Relaxed structures from a DFT study of these cases:
- a parallel bilayer of MoS2 in AbA BcB stacking; at +2% biaxial strain, sites lettered from the bottom, anions in capitals
- a parallel bilayer of MoS2 midway between AbA BcB and AbA CaC stacking; at +2% biaxial strain, sites lettered from the bottom, anions in capitals
- a parallel bilayer of MoS2 in AbA AbA stacking; at +2% biaxial strain, sites lettered from the bottom, anions in capitals
- a parallel bilayer of MoS2 sliding from AbA BcB to AbA CaC stacking; at +2% biaxial strain, sites lettered from the bottom, anions in capitals
- a parallel bilayer of MoS2 with its upper layer shifted 1/6 of the cell's long diagonal from AbA AbA stacking; at +2% biaxial strain, sites lettered from the bottom, anions in capitals
- a parallel bilayer of MoS2 with its upper layer shifted 5/12 of the cell's long diagonal from AbA AbA stacking; at +2% biaxial strain, sites lettered from the bottom, anions in capitals

They can include metastable forms, forms that only their symmetry keeps from distorting, and reference structures, such as a clean host or a free molecule. Many lattices were held, and may come from another functional.

A free-standing sheet (2 Mo and 4 S atoms), relaxed in r2SCAN+rVV10:
6
Lattice="2.8013 -1.6173 0 2.8013 1.6173 0 0 0 24" pbc="T T F"
S 0 0 7.067
Mo 1.868 0 8.606
S 0 0 10.144
S 0 0 13.856
Mo 1.868 0 15.394
S 0 0 16.933

A free-standing sheet (2 Mo and 4 S atoms), relaxed in r2SCAN+rVV10 with the layers' lateral shift held:
6
Lattice="2.8013 -1.6173 0 2.8013 1.6173 0 0 0 24" pbc="T T F"
S 0.003 0 7.198
Mo 1.868 0 8.737
S 5.599 0 10.275
S 0.937 0 13.725
Mo 2.801 0 15.263
S 0.931 0 16.802

A free-standing sheet (2 Mo and 4 S atoms), relaxed in r2SCAN+rVV10:
6
Lattice="2.8013 -1.6173 0 2.8013 1.6173 0 0 0 24" pbc="T T F"
S 0 0 7.383
Mo 1.868 0 8.922
S 0 0 10.461
S 1.868 0 13.54
Mo 3.735 0 15.078
S 1.868 0 16.617

A free-standing sheet (2 Mo and 4 S atoms), relaxed in r2SCAN+rVV10 with the layers' lateral shift held:
6
Lattice="2.8013 -1.6173 0 2.8013 1.6173 0 0 0 24" pbc="T T F"
S 5.601 0 7.353
Mo 1.867 0 8.892
S 0.001 0 10.43
S 2.333 0 13.57
Mo 4.202 0 15.108
S 2.335 0 16.647

A free-standing sheet (2 Mo and 4 S atoms), relaxed in r2SCAN+rVV10 with the layers' lateral shift held:
6
Lattice="2.8013 -1.6173 0 2.8013 1.6173 0 0 0 24" pbc="T T F"
S 0 0 7.328
Mo 1.868 0 8.867
S 0 0 10.405
S 2.801 0 13.595
Mo 4.669 0 15.133
S 2.801 0 16.672

A free-standing sheet (1 Mo and 2 S atoms), relaxed in r2SCAN+rVV10:
3
Lattice="2.8013 -1.6173 0 2.8013 1.6173 0 0 0 24" pbc="T T F"
S 0 0 10.462
Mo 1.868 0 12
S 0 0 13.538

A free-standing sheet (1 Mo and 2 S atoms), relaxed in r2SCAN+rVV10:
3
Lattice="2.7816 -1.6173 0 2.7816 1.6173 0 0 0 18" pbc="T T F"
S 5.563 0 7.458
Mo 1.856 0 9
S 5.563 0 10.542

A free-standing sheet (1 Mo and 2 S atoms), relaxed in r2SCAN+rVV10:
3
Lattice="2.8209 -1.6173 0 2.8209 1.6173 0 0 0 18" pbc="T T F"
S 0.001 0 7.465
Mo 1.879 0 9
S 0.001 0 10.535

A free-standing sheet (2 Mo and 4 S atoms), relaxed in rev-vdW-DF2:
6
Lattice="2.7942 -1.6132 0 2.7942 1.6132 0 0 0 24" pbc="T T F"
S 0 0 7.081
Mo 1.863 0 8.632
S 0 0 10.183
S 0 0 13.817
Mo 1.863 0 15.368
S 0 0 16.919

A free-standing sheet (2 Mo and 4 S atoms), relaxed in rev-vdW-DF2 with the layers' lateral shift held:
6
Lattice="2.7942 -1.6132 0 2.7942 1.6132 0 0 0 24" pbc="T T F"
S 0.003 0 7.209
Mo 1.863 0 8.76
S 5.585 0 10.311
S 0.935 0 13.689
Mo 2.794 0 15.24
S 0.929 0 16.791

A free-standing sheet (2 Mo and 4 S atoms), relaxed in rev-vdW-DF2:
6
Lattice="2.7942 -1.6132 0 2.7942 1.6132 0 0 0 24" pbc="T T F"
S 0 0 7.405
Mo 1.863 0 8.954
S 0 0 10.506
S 1.863 0 13.494
Mo 3.726 0 15.045
S 1.863 0 16.596

A free-standing sheet (2 Mo and 4 S atoms), relaxed in rev-vdW-DF2 with the layers' lateral shift held:
6
Lattice="2.7942 -1.6132 0 2.7942 1.6132 0 0 0 24" pbc="T T F"
S 5.587 0 7.371
Mo 1.863 0 8.921
S 0.002 0 10.472
S 2.327 0 13.528
Mo 4.192 0 15.079
S 2.33 0 16.629

A free-standing sheet (2 Mo and 4 S atoms), relaxed in rev-vdW-DF2 with the layers' lateral shift held:
6
Lattice="2.7942 -1.6132 0 2.7942 1.6132 0 0 0 24" pbc="T T F"
S 0 0 7.344
Mo 1.863 0 8.895
S 0 0 10.446
S 2.794 0 13.554
Mo 4.657 0 15.105
S 2.794 0 16.656

A free-standing sheet (1 Mo and 2 S atoms), relaxed in rev-vdW-DF2:
3
Lattice="2.7942 -1.6132 0 2.7942 1.6132 0 0 0 24" pbc="T T F"
S 0 0 10.45
Mo 1.863 0 12
S 0 0 13.55

A free-standing sheet (1 Mo and 2 S atoms), relaxed in rev-vdW-DF2:
3
Lattice="2.7746 -1.6132 0 2.7746 1.6132 0 0 0 18" pbc="T T F"
S 5.549 0 7.446
Mo 1.851 0 9
S 5.549 0 10.554

A free-standing sheet (1 Mo and 2 S atoms), relaxed in rev-vdW-DF2:
3
Lattice="2.8137 -1.6132 0 2.8137 1.6132 0 0 0 18" pbc="T T F"
S 0.001 0 7.453
Mo 1.875 0 9
S 0.001 0 10.547

A free-standing sheet (2 Mo and 4 S atoms), relaxed in optB86b-vdW:
6
Lattice="2.7923 -1.6121 0 2.7923 1.6121 0 0 0 24" pbc="T T F"
S 0 0 7.078
Mo 1.862 0 8.628
S 0 0 10.18
S 0 0 13.82
Mo 1.862 0 15.372
S 0 0 16.922

A free-standing sheet (2 Mo and 4 S atoms), relaxed in optB86b-vdW with the layers' lateral shift held:
6
Lattice="2.7923 -1.6121 0 2.7923 1.6121 0 0 0 24" pbc="T T F"
S 0.003 0 7.202
Mo 1.862 0 8.753
S 5.581 0 10.305
S 0.934 0 13.695
Mo 2.792 0 15.247
S 0.928 0 16.798

A free-standing sheet (2 Mo and 4 S atoms), relaxed in optB86b-vdW:
6
Lattice="2.7923 -1.6121 0 2.7923 1.6121 0 0 0 24" pbc="T T F"
S 0 0 7.395
Mo 1.862 0 8.945
S 0 0 10.497
S 1.862 0 13.503
Mo 3.723 0 15.054
S 1.862 0 16.605

A free-standing sheet (2 Mo and 4 S atoms), relaxed in optB86b-vdW with the layers' lateral shift held:
6
Lattice="2.7923 -1.6121 0 2.7923 1.6121 0 0 0 24" pbc="T T F"
S 5.583 0 7.361
Mo 1.861 0 8.911
S 0.002 0 10.463
S 2.326 0 13.537
Mo 4.189 0 15.088
S 2.328 0 16.639

A free-standing sheet (2 Mo and 4 S atoms), relaxed in optB86b-vdW with the layers' lateral shift held:
6
Lattice="2.7923 -1.6121 0 2.7923 1.6121 0 0 0 24" pbc="T T F"
S 0 0 7.335
Mo 1.862 0 8.886
S 0 0 10.438
S 2.793 0 13.562
Mo 4.654 0 15.114
S 2.792 0 16.665

A free-standing sheet (1 Mo and 2 S atoms), relaxed in optB86b-vdW:
3
Lattice="2.7923 -1.6121 0 2.7923 1.6121 0 0 0 24" pbc="T T F"
S 0 0 10.449
Mo 1.862 0 12
S 0 0 13.551

A free-standing sheet (1 Mo and 2 S atoms), relaxed in optB86b-vdW:
3
Lattice="2.7728 -1.6121 0 2.7728 1.6121 0 0 0 18" pbc="T T F"
S 5.545 0 7.446
Mo 1.85 0 9
S 5.545 0 10.554

A free-standing sheet (1 Mo and 2 S atoms), relaxed in optB86b-vdW:
3
Lattice="2.8119 -1.6121 0 2.8119 1.6121 0 0 0 18" pbc="T T F"
S 0.001 0 7.453
Mo 1.873 0 9
S 0.001 0 10.547

A free-standing sheet (2 Mo and 4 S atoms), relaxed in LDA:
6
Lattice="2.7564 -1.5914 0 2.7564 1.5914 0 0 0 24" pbc="T T F"
S 0 0 7.104
Mo 1.838 0 8.639
S 0 0 10.175
S 0 0 13.825
Mo 1.838 0 15.361
S 0 0 16.896

A free-standing sheet (2 Mo and 4 S atoms), relaxed in LDA with the layers' lateral shift held:
6
Lattice="2.7564 -1.5914 0 2.7564 1.5914 0 0 0 24" pbc="T T F"
S 0.002 0 7.256
Mo 1.838 0 8.791
S 5.51 0 10.327
S 0.921 0 13.673
Mo 2.756 0 15.209
S 0.917 0 16.744

A free-standing sheet (2 Mo and 4 S atoms), relaxed in LDA:
6
Lattice="2.7564 -1.5914 0 2.7564 1.5914 0 0 0 24" pbc="T T F"
S 0 0 7.503
Mo 1.838 0 9.037
S 0 0 10.575
S 1.838 0 13.426
Mo 3.675 0 14.962
S 1.838 0 16.498

A free-standing sheet (2 Mo and 4 S atoms), relaxed in LDA with the layers' lateral shift held:
6
Lattice="2.7564 -1.5914 0 2.7564 1.5914 0 0 0 24" pbc="T T F"
S 5.511 0 7.461
Mo 1.837 0 8.996
S 0.002 0 10.533
S 2.296 0 13.468
Mo 4.135 0 15.004
S 2.298 0 16.539

A free-standing sheet (2 Mo and 4 S atoms), relaxed in LDA with the layers' lateral shift held:
6
Lattice="2.7564 -1.5914 0 2.7564 1.5914 0 0 0 24" pbc="T T F"
S -0.001 0 7.427
Mo 1.838 0 8.963
S 0 0 10.499
S 2.757 0 13.501
Mo 4.594 0 15.037
S 2.756 0 16.573

A free-standing sheet (1 Mo and 2 S atoms), relaxed in LDA:
3
Lattice="2.7564 -1.5914 0 2.7564 1.5914 0 0 0 24" pbc="T T F"
S 0 0 10.465
Mo 1.838 0 12
S 0 0 13.535

A free-standing sheet (1 Mo and 2 S atoms), relaxed in LDA:
3
Lattice="2.7371 -1.5914 0 2.7371 1.5914 0 0 0 18" pbc="T T F"
S 5.473 0 7.461
Mo 1.826 0 9
S 5.473 0 10.539

A free-standing sheet (1 Mo and 2 S atoms), relaxed in LDA:
3
Lattice="2.7757 -1.5914 0 2.7757 1.5914 0 0 0 18" pbc="T T F"
S 0.001 0 7.468
Mo 1.849 0 9
S 0.001 0 10.532

A free-standing sheet (2 Mo and 4 S atoms), relaxed in r2SCAN+rVV10 with the layers' lateral shift held:
6
Lattice="2.8013 -1.6173 0 2.8013 1.6173 0 0 0 24" pbc="T T F"
S 2.801 1.614 7.272
Mo 1.868 -0.001 8.811
S 2.801 -1.613 10.35
S 2.801 0.4 13.65
Mo 4.669 0.405 15.189
S 2.801 0.408 16.728
